Relaxed structures from a DFT study of these cases:
- an O vacancy with 2 N in place of 2 O beside it near the interface of amorphous Al2O3 on amorphous InGaZnO4
- an O vacancy near the interface of amorphous Al2O3 on amorphous InGaZnO4

They can include metastable forms and reference structures, such as a clean host or a free molecule. Learned potentials proposed many of the starting structures, and made any amorphous part.

A periodic cell (Al52Ga20In20N2O155Zn20, charge +3, net moment 1 μB), relaxed in r2SCAN:
269
Lattice="11 0 0 0 11 0 0 0 25.6374" pbc="T T T"
O 7.597 9.494 0.249
O 0.253 9.912 0.24
Ga 8.271 3.74 0.283
Zn 6.958 0.299 0.453
In 2.577 3.945 0.528
Zn 3.572 0.555 0.561
O 5.665 7.261 0.722
Ga 5.695 5.333 1.039
O 8.985 5.302 1.036
In 10.967 6.104 1.122
In 3.518 7.504 1.142
In 9.421 9.057 1.104
O 5.911 3.251 1.161
O 1.362 7.73 1.163
O 3.85 5.386 1.395
O 9.034 2.595 1.548
O 3.408 9.796 1.452
O 3.121 2.171 1.592
Zn 10.942 2.833 1.624
O 0.457 0.923 1.742
Zn 1.535 9.699 1.777
O 5.846 0.338 2.059
O 0.919 4.39 2.178
Ga 5.898 2.09 2.525
O 9.769 7.463 2.527
O 8.946 10.382 2.721
O 6.398 5.59 2.823
Zn 8.491 5.787 2.872
Ga 10.514 0.225 3.14
In 4.655 9.984 3.131
O 4.237 7.851 3.236
Ga 2.96 1.921 3.379
Zn 8.877 2.779 3.455
O 0.619 9.673 3.549
O 1.257 6.606 3.736
O 7.168 1.951 3.868
O 4.675 2.616 3.852
Zn 4.965 4.657 3.865
Ga 10.97 7.882 3.873
Ga 1.351 4.728 3.96
O 3.234 0.23 4.067
O 9.294 4.5 4.14
In 6.149 7.385 4.092
O 10.027 1.416 4.421
O 1.722 2.789 4.36
O 6.225 9.498 4.441
In 7.798 10.973 4.496
O 3.208 5.038 4.606
Zn 3.008 7.021 4.559
O 7.99 6.918 4.896
Zn 1.962 10.159 4.933
O 6.156 4.193 5.408
Ga 5.824 2.348 5.464
Zn 0.123 2.537 5.65
O 10.762 7.89 5.702
O 0.721 4.553 5.791
In 8.198 4.954 5.788
O 2.675 8.537 5.762
O 5.121 6.727 5.864
O 8.941 10.102 6.013
O 6.952 1.097 6.226
In 2.773 3.814 6.29
O 4.249 2.219 6.583
In 8.723 8.122 6.556
Zn 0.103 6.044 6.751
In 4.559 8.418 6.816
O 1.197 10.478 6.771
Ga 1.03 8.565 6.967
Zn 2.819 0.743 7.117
Zn 5.672 5.242 7.101
O 9.918 2.183 7.236
O 1.589 2.351 7.216
O 9.254 6.186 7.281
O 4.477 10.428 7.344
In 10.212 0.019 7.448
O 7.445 4.224 7.616
O 6.846 8.617 7.597
O 1.558 6.95 7.673
In 6.641 10.752 7.766
O 4.042 4.407 7.976
O 10.45 8.868 8.252
In 8.11 2.402 8.368
Ga 4.444 2.502 8.532
O 8.504 0.214 8.689
O 6.112 1.759 8.791
In 0.288 2.918 8.796
Zn 8.348 5.474 8.906
O 4.114 8.213 8.873
O 3.343 1.014 9.075
O 6.051 5.939 9.079
Ga 4.159 10.148 9.241
Zn 2.328 7.186 9.373
O 0.097 0.865 9.465
O 9.426 3.835 9.51
In 6.382 7.98 9.585
Ga 4.523 5.134 9.69
Ga 10.172 8.016 9.913
O 5.933 10.181 9.876
O 1.558 4.017 10.01
O 8.491 7.121 10.047
Zn 1.768 0.381 10.224
O 4.426 3.376 10.328
O 0.629 7.027 10.465
In 9.442 0.258 10.644
Zn 6.169 1.118 10.638
O 3.449 6.249 10.685
N 2.918 9.911 10.683
O 8.015 1.757 10.776
Ga 2.78 3.16 11.172
O 9.905 9.342 11.207
In 8.931 3.402 11.53
O 2.052 1.587 11.682
In 0.95 5.35 11.654
O 6.021 7.599 11.651
N 3.402 9.352 11.819
Ga 4.215 7.482 11.863
Zn 7.854 6.781 11.966
O 5.23 1.153 12.289
O 10.76 3.639 12.323
O 7.991 4.947 12.456
O 2.619 4.326 12.572
O 10.16 0.526 12.714
Zn 4.916 10.321 12.729
Ga 0.902 1.225 13.031
Ga 9.96 9.384 13.115
O 8.435 8.137 13.23
O 3.361 7.332 13.449
Ga 2.261 9.076 13.361
O 0.522 8.388 13.52
Ga 5.949 2.122 13.639
O 0.27 5.711 13.645
O 7.796 2.348 13.694
Zn 3.94 4.563 13.835
O 5.779 3.949 13.876
O 1.667 10.81 13.885
Al 10.913 4.044 14.126
Al 7.674 4.24 14.059
O 6.248 10.17 14.152
O 0.675 2.427 14.35
Ga 7.127 8.563 14.394
Al 0.474 7.057 14.707
In 9.253 1.177 14.825
O 9.465 10.062 14.797
O 9.305 3.884 14.923
O 7.418 5.732 15.051
O 3.183 9.269 15.06
O 5.266 1.546 15.313
Al 3.652 7.547 15.294
O 5.677 7.656 15.322
O 4.082 5.757 15.428
O 1.927 6.835 15.638
Al 2.034 10.506 15.638
Al 6.096 0.034 15.726
O 3.047 3.498 15.66
O 10.127 7.334 15.818
Al 5.792 5.798 15.863
O 0.644 4.319 15.971
Al 1.3 2.561 16.06
Al 2.355 5.134 16.092
O 7.727 0.456 16.221
Al 8.557 6.559 16.18
O 7.986 8.374 16.203
O 2.25 1.105 16.262
Al 9.857 9.098 16.275
O 0.565 9.713 16.314
Al 4.548 2.839 16.38
O 10.459 1.944 16.533
Al 9.683 3.606 16.733
O 5.724 4.17 16.726
O 5.465 9.833 16.834
Al 6.362 8.259 17.024
O 8.86 5.183 17.248
O 7.999 2.875 17.322
O 3.933 7.728 17.326
O 6.664 6.446 17.406
O 2.729 10.27 17.639
Al 7.198 4.385 17.692
Al 7.827 1.214 17.814
O 2.46 5.275 17.842
O 4.263 2.046 17.9
Al 4.141 9.379 17.895
O 1.505 2.666 18.009
Al 1.017 9.67 18.023
Al 2.611 1.158 18.117
O 10.078 9.17 18.317
Al 2.698 6.933 18.364
O 10.286 3.576 18.511
O 1.337 8.037 18.537
O 6.412 0.583 18.644
Al 10.834 1.843 18.628
O 9.273 0.859 18.745
Al 1.113 4.359 18.672
O 6.707 8.557 18.744
O 0.833 0.263 18.782
O 0.084 5.813 18.834
Al 9.425 5.121 19.214
Al 7.178 6.849 19.22
Al 10.682 7.492 19.229
O 8.924 6.934 19.291
O 7.428 4.844 19.378
Al 5.075 1.599 19.464
Al 9.429 10.327 19.594
O 4.505 9.405 19.654
O 3.306 0.967 19.841
Al 6.329 10.037 19.824
O 3.402 6.798 19.966
O 1.839 4.294 20.346
O 0.422 1.962 20.407
O 5.959 2.881 20.419
O 5.897 6.462 20.386
O 7.965 10.211 20.487
Al 0.934 0.237 20.679
Al 6.103 4.689 20.825
Al 4.791 7.827 20.785
O 2.052 9.812 20.812
O 5.525 0.437 20.874
O 9.753 4.792 20.925
Al 3.716 10.564 20.923
O 0.098 7.537 20.952
O 10.432 10.345 21.001
Al 2.902 5.528 21.083
Al 1.253 3.036 21.473
O 6.153 8.861 21.465
O 4.334 4.634 21.644
Al 6.577 1.74 21.802
Al 0.018 5.854 21.813
Al 1.645 8.225 21.768
O 3.565 8.265 22.044
Al 7.575 9.663 22.129
O 8.256 2.397 22.203
O 1.77 6.327 22.169
O 7.175 4.917 22.298
Al 8.867 4.26 22.384
O 0.947 0.516 22.48
O 2.652 2.503 22.498
O 0.379 4.005 22.626
O 3.817 10.971 22.716
Al 10.578 10.259 22.829
Al 4.098 3.429 22.924
O 6.963 0.151 22.976
O 9.039 9.106 22.966
O 5.596 2.508 23.085
O 9.741 5.996 23.073
Al 2.417 0.885 23.274
O 0.747 8.901 23.261
O 5.006 6.474 23.642
Al 6.566 5.81 23.707
Al 4.105 7.931 23.673
Al 5.312 10.845 23.667
Al 8.716 1.768 23.813
Al 9.244 7.505 23.778
O 9.974 0.542 24.148
O 9.301 3.573 24.183
O 7.549 7.215 24.221
Al 0.094 3.921 24.33
O 5.332 9.164 24.256
O 4.042 3.529 24.694
O 2.785 8.026 24.792
O 2.107 0.523 24.923
Al 5.7 2.698 24.976
Al 1.017 8.407 25.004
O 5.17 0.876 25.104
O 7.487 1.992 25.096
O 6.673 4.653 25.081
O 1.02 5.123 25.207
O 10.261 7.667 25.226
Al 6.526 8.27 25.227
O 0.54 2.554 25.341
Al 0.414 0.73 25.481

A periodic cell (Al52Ga20In20N2O155Zn20, charge +4, net moment 2 μB), relaxed in r2SCAN:
269
Lattice="11 0 0 0 11 0 0 0 25.6374" pbc="T T T"
Ga 8.323 3.66 0.344
O 7.645 9.429 0.301
O 0.344 9.904 0.289
Zn 6.966 0.208 0.519
In 2.657 3.945 0.485
Zn 3.592 0.479 0.638
O 5.761 7.2 0.701
In 9.508 9.004 1.044
O 9.071 5.209 1.137
Ga 5.797 5.323 1.066
In 0.002 6.102 1.057
In 3.649 7.495 1.131
O 1.447 7.681 1.135
O 6.019 3.161 1.226
O 3.944 5.352 1.401
O 3.267 2.178 1.611
Zn -0.001 2.896 1.644
O 9.105 2.544 1.665
O 3.445 9.8 1.66
O 0.585 0.996 1.799
Zn 1.572 9.59 1.82
O 0.992 4.48 2.141
O 5.994 0.16 2.326
O 9.095 10.471 2.522
Ga 5.858 1.994 2.57
O 9.791 7.452 2.599
O 6.547 5.565 2.86
Zn 8.605 5.686 2.992
Ga 10.614 0.288 3.145
O 4.487 7.755 3.157
Ga 2.941 1.989 3.374
Zn 8.81 2.718 3.531
In 4.452 9.875 3.524
O 0.599 9.694 3.553
Zn 5.114 4.654 3.839
Ga 1.544 4.934 3.834
O 1.391 6.803 3.757
O 4.708 2.643 3.904
Ga 10.983 7.926 3.936
In 7.626 10.765 3.909
O 7.154 1.849 3.97
O 3.13 0.388 4.227
O 1.745 2.984 4.296
O 9.394 4.34 4.326
In 6.236 7.329 4.277
O 3.365 5.141 4.498
Zn 3.184 7.13 4.504
O 10.18 1.357 4.583
O 6.215 9.468 4.664
Zn 1.853 10.164 4.98
O 8.056 6.768 5.099
O 3.204 8.88 5.348
Zn 10.977 3.088 5.437
Ga 5.824 2.409 5.509
O 6.27 4.223 5.494
O 0.894 4.876 5.68
O 8.693 10.093 5.743
O 10.819 8.07 5.795
O 5.088 6.836 5.981
In 2.778 3.903 6.133
In 8.346 4.772 6.062
O 6.953 1.456 6.562
O 4.173 2.292 6.605
In 9.949 0.606 6.681
In 8.855 7.985 6.671
O 0.982 10.657 6.689
Zn 0.459 6.327 6.767
Zn 2.501 1.026 6.991
O 9.62 2.764 6.997
In 6.977 10.412 7.012
O 1.373 2.595 7.066
Zn 5.662 5.396 7.115
In 4.029 8.154 7.178
O 9.582 6.015 7.396
Ga 0.761 8.905 7.368
O 4.944 10.1 7.403
O 1.915 7.477 7.536
O 3.906 4.601 7.818
O 7.266 8.535 7.919
O 7.221 4.478 7.965
O 8.582 0.302 8.305
In 7.837 2.391 8.377
O 10.201 8.76 8.353
Ga 4.368 2.78 8.505
In 0.165 3.138 8.706
O 3.261 1.151 8.864
O 4.949 6.906 8.87
Ga 4.756 0.004 8.965
O 5.791 1.661 8.994
Zn 8.614 5.394 9.043
O 3.112 9.445 8.988
O 0.054 1.067 9.172
N 1.907 9.629 9.276
Ga 3.816 5.47 9.496
O 9.389 3.731 9.632
In 6.419 8.162 9.796
Zn 1.703 0.595 9.939
O 1.647 4.042 9.926
Ga 9.895 7.945 9.979
O 4.325 3.73 10.171
O 8.285 6.99 10.162
In 9.51 0.217 10.273
O 5.675 10.169 10.346
O 7.995 1.661 10.529
O 0.32 6.989 10.575
Zn 1.836 8.129 10.711
O 3.022 6.467 10.807
Zn 6.237 1.244 10.908
Ga 2.859 3.115 11.18
O 9.725 9.368 11.178
O 2.138 1.46 11.55
In 1.028 5.28 11.639
In 9.082 2.984 11.697
N 3.152 9.155 11.838
O 5.972 7.636 11.929
Ga 4.101 7.496 12.003
Zn 7.955 6.481 12.094
O 10.127 0.958 12.274
O 4.953 1.36 12.25
O 10.909 3.592 12.279
Zn 4.585 10.441 12.283
O 8.057 4.67 12.386
O 2.675 4.221 12.585
Ga 0.863 1.299 12.905
Ga 9.785 9.133 13.043
O 8.289 7.998 13.215
O 0.463 8.3 13.414
Ga 2.103 9.249 13.366
O 7.662 2.233 13.591
O 0.277 5.645 13.593
O 3.647 6.859 13.587
Ga 5.771 2.171 13.668
Zn 4.008 4.892 13.743
Ga 6.549 8.38 13.747
O 5.758 3.995 13.889
O 5.976 10.13 13.88
O 1.483 10.868 13.927
Al 7.657 4.139 14.032
Al 10.974 3.981 14.108
O 0.779 2.407 14.318
O 9.522 10.131 14.545
Al 0.501 6.975 14.652
In 9.192 1.229 14.846
O 9.318 3.656 14.823
O 7.46 5.654 14.997
O 2.991 9.121 15.01
O 5.227 1.496 15.309
O 5.701 7.609 15.251
Al 3.629 7.438 15.369
Al 6.044 10.922 15.529
O 1.916 6.709 15.605
O 3.014 3.417 15.747
O 4.108 5.668 15.667
O 10.115 7.288 15.652
Al 1.949 10.438 15.707
Al 5.843 5.711 15.877
O 0.588 4.25 15.975
Al 9.783 9.06 16.003
O 7.679 0.343 16.112
Al 1.344 2.491 16.055
Al 2.375 5.045 16.148
Al 8.54 6.56 16.162
O 2.268 1.026 16.288
O 8.131 8.385 16.306
Al 4.54 2.789 16.42
O 0.431 9.682 16.357
O 10.511 1.865 16.505
Al 9.788 3.561 16.702
O 5.806 4.064 16.73
O 5.441 9.784 16.729
Al 6.484 8.301 16.923
O 8.082 2.735 17.235
O 8.89 5.107 17.163
O 6.733 6.457 17.324
O 3.896 7.686 17.306
O 2.689 10.153 17.61
Al 7.834 1.078 17.746
Al 7.296 4.226 17.653
O 4.269 1.978 17.935
O 2.431 5.216 17.889
Al 4.157 9.325 17.867
O 1.506 2.602 18.028
Al 2.604 1.077 18.143
Al 0.939 9.57 18.079
Al 2.718 6.87 18.387
O 10.288 3.51 18.514
O 6.43 0.505 18.639
Al 10.846 1.772 18.628
O 1.357 7.942 18.564
O 10.181 9.091 18.586
O 9.287 0.761 18.704
Al 1.119 4.286 18.729
O 6.699 8.532 18.697
O 0.872 0.208 18.809
O 0.091 5.738 18.928
Al 7.189 6.819 19.139
Al 9.431 5.051 19.241
O 7.463 4.731 19.328
O 8.923 6.844 19.296
Al 10.685 7.438 19.294
Al 5.099 1.522 19.48
O 4.521 9.346 19.643
Al 9.461 10.29 19.668
Al 6.355 9.976 19.815
O 3.324 0.88 19.871
O 3.454 6.722 19.977
O 5.952 6.391 20.34
O 0.444 1.915 20.423
O 1.889 4.218 20.386
O 5.996 2.803 20.455
O 7.976 10.173 20.516
Al 0.97 0.197 20.705
Al 6.166 4.627 20.801
Al 4.837 7.756 20.758
O 5.556 0.361 20.893
O 2.061 9.751 20.855
Al 3.743 10.474 20.949
O 9.76 4.725 20.957
O 0.101 7.475 21.026
Al 2.957 5.456 21.1
O 10.436 10.384 21.091
Al 1.302 2.954 21.5
O 6.193 8.779 21.465
O 4.404 4.581 21.668
Al 6.626 1.659 21.812
Al 0.062 5.771 21.819
Al 1.673 8.161 21.782
O 3.617 8.219 22.036
Al 7.604 9.598 22.141
O 1.82 6.264 22.181
O 8.299 2.334 22.252
O 7.21 4.844 22.316
Al 8.9 4.176 22.409
O 1.01 0.499 22.521
O 2.717 2.461 22.535
O 0.405 3.922 22.635
O 3.871 10.911 22.762
Al 4.181 3.362 22.932
Al 10.63 10.241 22.872
O 7.022 0.095 23.008
O 9.079 9.065 23
O 5.643 2.379 23.139
O 9.819 5.907 23.128
Al 2.485 0.846 23.304
O 0.804 8.873 23.292
Al 6.621 5.745 23.726
O 5.073 6.444 23.674
Al 4.194 7.916 23.655
Al 5.372 10.827 23.705
Al 9.315 7.448 23.752
Al 8.756 1.699 23.856
O 10.042 0.504 24.218
O 9.341 3.506 24.246
O 7.632 7.141 24.231
Al 0.131 3.898 24.333
O 5.426 9.131 24.261
O 4.136 3.481 24.711
O 2.904 8.078 24.818
O 2.179 0.516 24.968
Al 5.767 2.634 25.026
Al 1.123 8.402 25.007
O 6.738 4.589 25.128
O 5.237 0.792 25.221
O 7.551 1.915 25.171
O 1.088 5.109 25.172
O 10.33 7.643 25.222
Al 6.608 8.211 25.212
O 0.607 2.561 25.388
Al 0.489 0.733 25.523

A periodic cell (Al52Ga20In20N2O155Zn20, charge +2), relaxed in r2SCAN:
269
Lattice="11 0 0 0 11 0 0 0 25.6374" pbc="T T T"
O 0.307 9.911 0.242
O 7.61 9.453 0.257
Ga 8.269 3.669 0.358
In 2.587 3.931 0.489
Zn 6.931 0.228 0.575
O 5.714 7.173 0.645
Zn 3.567 0.518 0.672
In 9.469 9.039 1.024
O 9.015 5.217 1.127
Ga 5.729 5.3 1.07
In 10.962 6.111 1.084
In 3.596 7.487 1.112
O 1.403 7.7 1.105
O 5.966 3.176 1.216
O 3.875 5.353 1.333
O 3.192 2.199 1.638
Zn 10.938 2.895 1.638
O 3.418 9.799 1.605
O 0.493 0.996 1.744
O 9.047 2.556 1.668
Zn 1.547 9.624 1.789
O 0.952 4.454 2.124
O 5.926 0.218 2.305
O 9.737 7.466 2.498
O 8.993 10.492 2.507
Ga 5.822 2.034 2.595
O 6.478 5.539 2.836
Zn 8.533 5.726 2.995
Ga 10.536 0.288 3.104
O 4.403 7.704 3.093
Ga 2.904 2.012 3.422
O 0.534 9.706 3.467
In 4.346 9.862 3.513
Zn 8.802 2.73 3.56
O 1.293 6.759 3.641
Ga 1.483 4.904 3.845
Ga 10.914 7.929 3.849
O 4.67 2.646 3.928
Zn 5.09 4.651 3.904
O 7.126 1.887 3.964
In 7.542 10.792 3.961
O 2.985 0.368 4.17
O 1.692 3.006 4.331
O 9.39 4.371 4.309
In 6.14 7.317 4.263
Zn 3.069 7.119 4.411
O 10.157 1.385 4.531
O 3.321 5.157 4.481
O 6.152 9.402 4.462
O 8.023 6.794 4.961
Zn 1.697 10.143 5.01
O 3.116 8.889 5.155
Zn 10.991 3.151 5.527
O 6.229 4.268 5.513
Ga 5.82 2.441 5.578
O 10.74 8.134 5.636
O 0.901 4.951 5.705
O 8.573 10.159 5.757
In 8.312 4.882 6.005
O 5.027 6.89 6.026
In 2.789 4.01 6.204
O 7.049 1.505 6.541
In 8.879 8.076 6.549
In 9.909 0.616 6.581
O 4.157 2.349 6.594
Zn 0.454 6.536 6.634
O 0.953 10.738 6.714
Zn 2.491 1.09 7.006
O 9.703 2.749 7.024
In 3.934 8.328 7.035
O 4.867 10.286 7.026
O 1.414 2.682 7.131
Zn 5.699 5.546 7.254
O 9.594 6.117 7.307
In 6.981 10.539 7.302
O 1.904 7.603 7.391
O 7.263 8.496 7.748
Ga 0.955 9.138 7.833
O 3.935 4.617 7.888
O 7.322 4.577 7.893
O 8.728 0.374 8.322
In 7.917 2.493 8.386
O 10.223 8.797 8.401
Ga 4.409 2.813 8.536
In 0.196 3.088 8.785
Ga 4.521 10.8 8.759
O 3.328 1.209 8.875
O 5.951 1.975 8.947
Zn 8.719 5.452 8.959
O 5.246 6.687 8.993
O 3.425 9.296 9.025
N 1.989 9.642 9.349
O 0.177 1.139 9.516
O 6.121 10.359 9.542
O 9.394 3.763 9.65
Ga 3.963 5.458 9.585
In 6.56 8.203 9.666
O 1.608 4.075 10.004
Ga 9.955 7.962 10.013
Zn 1.872 0.428 10.083
O 8.364 6.971 10.182
In 9.556 0.195 10.313
O 4.296 3.717 10.269
O 8.057 1.594 10.599
Zn 1.934 8.198 10.633
Zn 6.229 1.086 10.651
O 0.357 7.024 10.661
O 3.105 6.519 10.802
Ga 2.796 3.18 11.23
O 9.654 9.352 11.245
O 5.926 8.558 11.621
O 2.218 1.493 11.653
In 9.109 2.933 11.717
In 0.991 5.312 11.653
Ga 4.321 7.544 11.81
N 3.21 9.039 12.034
Zn 8.145 6.369 12.065
O 5.177 1.091 12.216
O 10.934 3.565 12.31
O 8.074 4.589 12.438
O 10.121 0.926 12.528
Zn 4.742 10.235 12.469
O 2.712 4.369 12.633
Ga 0.907 1.297 12.946
O 5.265 6.604 13.054
Ga 9.671 9.037 13.086
O 8.215 7.833 13.259
Ga 2.041 9.22 13.402
Zn 4.31 4.912 13.489
O 0.403 8.292 13.466
Ga 5.886 1.978 13.631
O 0.187 5.646 13.6
O 7.756 2.159 13.661
Ga 6.388 8.118 13.679
O 5.815 3.789 13.931
O 6.03 9.936 14.042
O 1.495 10.847 13.99
Al 10.975 3.969 14.131
Al 7.664 4.061 14.081
O 0.831 2.42 14.349
O 9.479 9.996 14.614
Al 0.462 6.959 14.658
In 9.28 1.104 14.766
O 9.332 3.693 14.873
O 7.42 5.598 15.053
O 3.014 9.077 15.052
O 5.271 1.39 15.311
O 4.08 5.709 15.419
O 1.97 6.719 15.468
O 5.636 7.596 15.452
Al 3.657 7.497 15.611
Al 6.103 10.826 15.59
O 10.136 7.236 15.735
Al 1.96 10.415 15.733
O 3.045 3.381 15.787
Al 5.798 5.718 15.886
O 0.639 4.266 15.965
Al 2.406 5.022 16.045
Al 1.371 2.496 16.07
Al 9.78 9.003 16.094
O 7.731 0.3 16.155
Al 8.545 6.508 16.168
O 2.257 1.004 16.321
Al 4.571 2.72 16.378
O 8.14 8.297 16.4
O 0.443 9.652 16.382
O 10.499 1.854 16.507
Al 9.718 3.515 16.706
O 5.723 4.083 16.747
O 5.452 9.758 16.839
Al 6.493 8.257 16.992
O 8.883 5.095 17.213
O 8.017 2.761 17.264
O 6.69 6.374 17.407
O 3.848 7.659 17.415
O 2.687 10.129 17.64
Al 7.836 1.085 17.749
Al 7.232 4.28 17.662
O 2.422 5.236 17.812
O 4.289 1.932 17.92
Al 4.153 9.318 17.939
O 1.512 2.595 18.04
Al 0.932 9.57 18.101
Al 2.614 1.072 18.15
O 10.288 3.497 18.502
Al 2.655 6.838 18.456
Al 10.847 1.766 18.624
O 1.322 7.939 18.59
O 10.147 9.088 18.573
O 6.452 0.489 18.668
O 9.283 0.775 18.725
Al 1.117 4.289 18.676
O 0.862 0.204 18.818
O 6.691 8.486 18.762
O 0.087 5.735 18.918
Al 9.424 5.027 19.233
Al 7.175 6.771 19.191
O 8.911 6.821 19.337
Al 10.65 7.429 19.304
O 7.441 4.716 19.362
Al 5.103 1.498 19.477
O 4.514 9.327 19.688
Al 9.441 10.295 19.673
Al 6.352 9.958 19.843
O 3.324 0.866 19.872
O 3.428 6.704 20.014
O 0.43 1.91 20.427
O 1.873 4.226 20.356
O 5.92 6.366 20.377
O 5.972 2.782 20.46
O 7.968 10.166 20.54
Al 0.952 0.195 20.715
Al 6.137 4.599 20.817
Al 4.829 7.74 20.8
O 2.04 9.749 20.847
O 5.541 0.342 20.904
O 9.751 4.697 20.953
O 0.085 7.464 21.027
Al 3.727 10.464 20.973
Al 2.933 5.438 21.128
O 10.424 10.371 21.089
Al 1.284 2.969 21.483
O 6.188 8.762 21.49
O 4.373 4.547 21.666
Al 6.599 1.643 21.822
Al 0.041 5.761 21.826
Al 1.651 8.161 21.79
O 3.591 8.246 22.038
O 8.268 2.324 22.244
O 1.8 6.264 22.192
Al 7.584 9.597 22.167
O 7.181 4.834 22.318
Al 8.864 4.172 22.404
O 0.99 0.483 22.527
O 2.689 2.449 22.509
O 0.415 3.946 22.632
O 3.848 10.918 22.773
Al 4.148 3.34 22.937
Al 10.605 10.238 22.878
O 6.99 0.091 23.019
O 9.063 9.063 23.003
O 5.616 2.374 23.137
O 9.779 5.907 23.109
Al 2.458 0.851 23.314
O 0.779 8.869 23.28
O 5.035 6.441 23.584
Al 6.58 5.745 23.721
Al 4.163 7.915 23.655
Al 5.343 10.828 23.731
Al 9.28 7.441 23.754
Al 8.723 1.712 23.861
O 10.008 0.516 24.198
O 9.307 3.516 24.22
O 7.591 7.146 24.21
Al 0.091 3.921 24.327
O 5.389 9.127 24.259
O 4.08 3.458 24.705
O 2.86 8.06 24.79
O 2.156 0.543 24.976
Al 5.73 2.639 25.032
Al 1.079 8.39 25.001
O 6.684 4.581 25.105
O 5.202 0.804 25.223
O 7.518 1.927 25.169
O 1.03 5.134 25.169
O 10.292 7.644 25.205
Al 6.579 8.216 25.212
O 0.572 2.576 25.36
Al 0.456 0.746 25.51
